Relaxed point defects in Hf2GaN (P63/mmc)

Each is one defect in a periodic cell, named by the atoms that it adds and removes. Nearby atoms may have rearranged, and its site needn't be the most stable one. Unless it was free, the lattice is the bulk crystal's, which may come from another functional.

As in place of one Hf atom (AsGa18Hf35N18), relaxed in r2SCAN:
72
Lattice="-9.6138 0 0 4.8069 -8.3258 0 0 0 13.8295" pbc="T T T"
N 0.02 -5.54 0.018
N -4.801 -2.761 0.017
N -1.583 -2.763 0.018
N 1.599 -2.777 0.036
N -6.394 -0.002 0.017
N -3.204 0 0
Hf -3.21 -7.388 1.237
Hf 3.225 -7.389 1.222
Hf -4.799 -4.636 1.237
Hf 0.01 -7.406 1.273
Hf -1.596 -4.622 1.267
Hf 1.615 -4.632 1.267
Hf -6.397 -1.843 1.285
Hf -3.204 -1.839 1.273
Hf 0.001 -1.835 1.267
Ga -4.822 -6.483 3.449
Ga -1.627 -6.499 3.449
Ga -3.237 -3.71 3.449
Ga 0.012 -3.693 3.396
Ga 1.635 -6.506 3.454
Ga -6.391 -3.72 3.452
Ga -8.019 -0.9 3.452
Ga -4.803 -0.923 3.457
Ga -1.613 -0.882 3.454
Hf -0.017 -7.41 5.636
Hf -1.571 -4.608 5.577
Hf 1.55 -4.612 5.585
Hf -6.421 -1.857 5.631
Hf -3.221 -1.86 5.636
Hf -0.014 -1.903 5.585
Hf -3.253 -7.395 5.668
Hf 3.223 -7.39 5.69
Hf -4.827 -4.671 5.668
N -3.136 -5.511 6.743
N 3.115 -5.521 6.821
N -0.019 -0.093 6.822
N -0.022 -5.573 6.893
N -4.822 -2.798 6.904
N -1.633 -2.783 6.893
N 1.598 -2.778 6.895
N -6.436 -0.002 6.904
N -3.219 -0.008 6.912
Hf -1.698 -6.459 8.139
Hf 1.614 -6.465 8.119
Hf -6.428 -3.761 8.12
Hf -3.238 -3.791 8.139
Hf -0.026 -3.715 8.148
Hf -8.073 -0.911 8.12
Hf -1.588 -0.921 8.119
Hf -4.837 -0.942 8.175
As -4.517 -6.308 9.321
Ga 0.009 -7.347 10.346
Ga -3.153 -1.872 10.346
Ga 2.984 -7.529 10.353
Ga 1.615 -4.659 10.358
Ga -1.572 -4.608 10.381
Ga -6.521 -1.916 10.351
Ga -0.022 -1.823 10.357
Ga -2.727 -7.685 10.463
Ga -4.815 -4.073 10.463
Hf -4.767 -6.453 12.398
Hf -4.805 -0.923 12.526
Hf -1.569 -6.463 12.612
Hf 1.613 -6.471 12.574
Hf -6.421 -3.691 12.612
Hf -3.177 -3.678 12.613
Hf 0.017 -3.69 12.569
Hf -8.01 -0.94 12.612
Hf -1.593 -0.918 12.574
N -4.798 -8.291 13.795
N -6.375 -5.56 13.796
N -3.211 -5.554 13.805

As in place of one Ga atom (AsGa17Hf36N18), relaxed in r2SCAN:
72
Lattice="-9.6138 0 0 4.8069 -8.3258 0 0 0 13.8295" pbc="T T T"
N -4.803 -8.315 0.031
N -1.612 -8.316 0.008
N 1.619 -8.316 0.008
N -6.398 -5.552 0.031
N -3.209 -5.553 0.032
N -4.803 -2.788 0.008
Hf 0.004 -7.405 1.249
Hf -6.4 -1.845 1.249
Hf -3.206 -1.845 1.249
Hf -3.2 -7.399 1.333
Hf 3.208 -7.399 1.333
Hf -4.803 -4.622 1.333
Hf -1.587 -4.616 1.252
Hf 1.594 -4.616 1.253
Hf 0.004 -1.862 1.253
As -4.804 -6.474 3.458
Ga -1.443 -6.416 3.459
Ga 1.449 -6.417 3.459
Ga 0.003 -3.699 3.459
Ga -6.533 -3.591 3.459
Ga -3.073 -3.592 3.459
Ga -7.979 -1.087 3.459
Ga -1.628 -1.087 3.459
Ga -4.802 -0.922 3.459
Hf -3.2 -7.4 5.584
Hf 3.207 -7.4 5.584
Hf -4.804 -4.623 5.584
Hf 0.003 -7.405 5.668
Hf -1.587 -4.617 5.665
Hf 1.594 -4.617 5.665
Hf 0.003 -1.863 5.665
Hf -6.4 -1.846 5.668
Hf -3.207 -1.845 5.668
N -4.803 -8.315 6.886
N -1.612 -8.317 6.909
N 1.619 -8.317 6.909
N -6.398 -5.553 6.886
N -3.209 -5.554 6.885
N 0.004 -5.55 6.935
N -8.008 -2.773 6.935
N -4.804 -2.789 6.909
N -1.6 -2.773 6.935
Hf -4.804 -6.474 8.14
Hf -1.609 -6.478 8.172
Hf 1.615 -6.478 8.172
Hf -6.398 -3.705 8.172
Hf -3.21 -3.705 8.172
Hf 0.003 -3.699 8.207
Hf -8.009 -0.913 8.172
Hf -4.804 -0.924 8.188
Hf -1.598 -0.913 8.172
Ga -3.22 -7.388 10.373
Ga 0.003 -7.4 10.373
Ga 3.228 -7.388 10.373
Ga -4.804 -4.646 10.373
Ga -1.629 -4.641 10.373
Ga 1.636 -4.641 10.373
Ga -6.405 -1.847 10.373
Ga -3.202 -1.849 10.373
Ga 0.003 -1.814 10.373
Hf 0.003 -3.698 12.54
Hf -4.803 -6.473 12.606
Hf -1.608 -6.478 12.575
Hf 1.615 -6.477 12.575
Hf -6.397 -3.704 12.575
Hf -3.21 -3.704 12.575
Hf -8.009 -0.913 12.575
Hf -4.803 -0.923 12.559
Hf -1.598 -0.912 12.575
N 0.004 -5.549 13.812
N -8.007 -2.773 13.812
N -1.599 -2.772 13.812

As in place of one N atom (AsGa18Hf36N17), relaxed in r2SCAN:
72
Lattice="-9.6138 0 0 4.8069 -8.3258 0 0 0 13.8295" pbc="T T T"
N -3.191 -5.528 0
N 3.191 -5.528 0
N -4.807 -2.775 0.018
N -1.616 -2.798 0
N 1.616 -2.798 0
N -6.383 0 0
N -3.231 0 0
As 0 0 0
Hf 0 -7.391 1.269
Hf -4.807 -4.621 1.27
Hf -1.594 -4.63 1.269
Hf 1.594 -4.63 1.269
Hf -6.405 -1.853 1.27
Hf -3.209 -1.853 1.27
Hf -3.053 -7.313 1.379
Hf 3.053 -7.313 1.379
Hf 0 -2.026 1.379
Ga -4.807 -6.444 3.474
Ga -1.506 -6.42 3.509
Ga 1.506 -6.42 3.509
Ga 0 -3.811 3.509
Ga -6.41 -3.701 3.465
Ga -3.204 -3.701 3.465
Ga -7.984 -0.941 3.474
Ga -4.807 -0.924 3.465
Ga -1.63 -0.941 3.474
Hf -3.206 -7.401 5.639
Hf 3.206 -7.401 5.639
Hf 0 -1.849 5.639
Hf 0 -7.404 5.676
Hf -4.807 -4.625 5.657
Hf -1.605 -4.624 5.676
Hf 1.605 -4.624 5.676
Hf -6.409 -1.85 5.657
Hf -3.205 -1.85 5.657
N -3.211 -5.562 6.915
N 0 -5.551 6.92
N 3.211 -5.562 6.915
N -4.807 -2.775 6.909
N -1.595 -2.763 6.915
N 1.595 -2.763 6.915
N -6.423 0 6.915
N -3.191 0 6.915
N 0 0 6.915
Hf -4.807 -6.477 8.191
Hf -1.602 -6.475 8.173
Hf 1.602 -6.475 8.173
Hf -6.412 -3.702 8.154
Hf -3.202 -3.702 8.154
Hf 0 -3.701 8.173
Hf -8.013 -0.924 8.191
Hf -4.807 -0.922 8.154
Hf -1.601 -0.924 8.191
Ga -4.807 -4.514 10.321
Ga -6.313 -1.906 10.321
Ga -3.301 -1.906 10.321
Ga -3.177 -7.385 10.356
Ga 0 -7.402 10.365
Ga 3.177 -7.385 10.356
Ga -1.603 -4.625 10.365
Ga 1.603 -4.625 10.365
Ga 0 -1.882 10.356
Hf -4.807 -6.3 12.451
Hf -7.859 -1.013 12.451
Hf -1.754 -1.013 12.451
Hf -1.598 -6.473 12.559
Hf 1.598 -6.473 12.559
Hf -6.401 -3.695 12.561
Hf -3.213 -3.695 12.561
Hf 0 -3.705 12.559
Hf -4.807 -0.935 12.561
N 0 -5.551 13.811
